Relaxed crystal structures

Cu3NbSe2S2 (Cmm2), relaxed in HSE06:
{"group": "Cmm2", "cell": {"a": 7.851, "b": 8.129, "c": 5.648}, "sites": [["Cu", "2a", 0, 0, 0], ["Cu", "4c", 0.25, 0.25, 0.4841], ["Nb", "2a", 0, 0, 0.4949], ["Se", "4d", 0.2538, 0, 0.7399], ["S", "4e", 0, 0.2293, 0.2575]]}

Cd2SeS (Pmc21), relaxed in HSE06:
{"group": "Pmc2_1", "cell": {"a": 4.26, "b": 7.377, "c": 6.933}, "sites": [["Cd", "2a", 0, 0.3249, 0], ["Cd", "2b", 0.5, 0.8416, 0.0171], ["Se", "2a", 0, 0.3316, 0.3842], ["S", "2b", 0.5, 0.8353, 0.3857]]}

Ge2SeS (Pmc21), relaxed in HSE06:
{"group": "Pmc2_1", "cell": {"a": 3.722, "b": 4.507, "c": 10.948}, "sites": [["Ge", "2a", 0, 0.8551, 0.127], ["Ge", "2b", 0.5, 0.3906, 0.3712], ["Se", "2b", 0.5, 0.2383, 0.1449], ["S", "2a", 0, 0.7382, 0.3418]]}

GeS (Pnma), relaxed in HSE06:
{"group": "Pnma", "cell": {"a": 10.826, "b": 3.597, "c": 4.496}, "sites": [["Ge", "4c", 0.128, 0.25, 0.1338], ["S", "4c", 0.3443, 0.25, 0.9887]]}

Sr3PbSe3S (Pm-3m), relaxed in HSE06:
{"group": "Pm-3m", "cell": {"a": 6.179}, "sites": [["Pb", "1a", 0, 0, 0], ["Sr", "3c", 0, 0.5, 0.5], ["Se", "3d", 0.5, 0, 0], ["S", "1b", 0.5, 0.5, 0.5]]}

Sr3SnSeS3 (R3m), relaxed in HSE06:
{"group": "R3m", "cell": {"a": 8.646, "c": 10.514}, "sites": [["Sn", "3a", 0, 0, 0.025], ["Se", "3a", 0, 0, 0.5073], ["Sr", "9b", 0.4989, 0.5011, 0.0043], ["S", "9b", 0.8498, 0.1502, 0.1571]]}

Sr3PbSe2S2 (I4/mmm), relaxed in HSE06:
{"group": "I4/mmm", "cell": {"a": 6.126, "c": 12.308}, "sites": [["Pb", "2a", 0, 0, 0], ["Sr", "2b", 0, 0, 0.5], ["Sr", "4d", 0, 0.5, 0.25], ["Se", "4c", 0, 0.5, 0], ["S", "4e", 0, 0, 0.2507]]}

Sr3SnSe2S2 (Fmm2), relaxed in r2SCAN:
{"group": "Fmm2", "cell": {"a": 8.699, "b": 12.276, "c": 8.636}, "sites": [["Sr", "4a", 0, 0, 0], ["Sr", "8b", 0.25, 0.25, 0.248], ["Sn", "4a", 0, 0, 0.4869], ["Se", "8d", 0.2325, 0, 0.2672], ["S", "8c", 0, 0.2493, 0.9967]]}

Sr3SnSe2S2 (Fmm2), relaxed in HSE06:
{"group": "Fmm2", "cell": {"a": 8.688, "b": 12.272, "c": 8.627}, "sites": [["Sr", "4a", 0, 0, 0], ["Sr", "8b", 0.25, 0.25, 0.2484], ["Sn", "4a", 0, 0, 0.4868], ["Se", "8d", 0.2326, 0, 0.267], ["S", "8c", 0, 0.2497, 0.9971]]}

Ca4SnSeS4 (I4/m), relaxed in r2SCAN:
{"group": "I4/m", "cell": {"a": 9.138, "c": 5.783}, "sites": [["Ca", "8h", 0.1939, 0.3945, 0], ["Sn", "2a", 0, 0, 0], ["Se", "2b", 0, 0, 0.5], ["S", "8h", 0.1038, 0.6945, 0]]}

Sr3SnSeS3 (Cm), relaxed in HSE06:
{"group": "Cm", "cell": {"a": 8.555, "b": 12.13, "c": 6.102, "beta": 135.02}, "sites": [["Sn", "2a", 0.012, 0, 0.994], ["Sr", "2a", 0.5041, 0, 0.0076], ["Sr", "4b", 0.5046, 0.255, 0.5036], ["Se", "2a", 0.4741, 0, 0.476], ["S", "2a", 0.004, 0, 0.5588], ["S", "4b", 0.0057, 0.251, 0.0023]]}

Sr3SnSe2S2 (Cm), relaxed in r2SCAN:
{"group": "Cm", "cell": {"a": 8.731, "b": 8.742, "c": 6.136, "beta": 90.32}, "sites": [["Sn", "2a", 0.018, 0, 0.012], ["Sr", "2a", 0.491, 0, 0.0016], ["Sr", "4b", 0.2421, 0.2482, 0.4997], ["Se", "2a", -0.007, 0, 0.4694], ["Se", "2a", 0.4948, 0, 0.5022], ["S", "4b", 0.2199, 0.224, 0.0013]]}

Ca3GeSe2S2 (Cm), relaxed in r2SCAN:
{"group": "Cm", "cell": {"a": 8.29, "b": 8.233, "c": 5.784, "beta": 89.92}, "sites": [["Ge", "2a", 0.022, 0, 0.016], ["Ca", "2a", 0.4818, 0, 0.0004], ["Ca", "4b", 0.2324, 0.2477, 0.4981], ["Se", "2a", 0.9831, 0, 0.4697], ["Se", "2a", 0.4857, 0, 0.5009], ["S", "4b", 0.2134, 0.2244, 0.0007]]}

Sr3SnSeS3 (Cm), relaxed in HSE06:
{"group": "Cm", "cell": {"a": 8.621, "b": 8.646, "c": 6.047, "beta": 90.47}, "sites": [["Sn", "2a", 0.018, 0, 0.01], ["Sr", "2a", 0.4944, 0, 0.0046], ["Sr", "4b", 0.2451, 0.2485, 0.5036], ["Se", "2a", 0.9956, 0, 0.4776], ["S", "2a", 0.4975, 0, 0.505], ["S", "4b", 0.2232, 0.2252, 0.0038]]}

Sr3SnSeS3 (Pmn21), relaxed in HSE06:
{"group": "Pmn2_1", "cell": {"a": 4.26, "b": 24.23, "c": 4.279}, "sites": [["Sn", "2a", 0, 0.0652, 0.04], ["Se", "2a", 0, 0.9383, 0.9852], ["S", "2a", 0, 0.1883, 0.0413], ["Sr", "2a", 0, 0.3133, 0.0414], ["S", "2a", 0, 0.4377, 0.0413], ["Sr", "2a", 0, 0.5623, 0.0413], ["S", "2a", 0, 0.6867, 0.0414], ["Sr", "2a", 0, 0.8113, 0.0394]]}
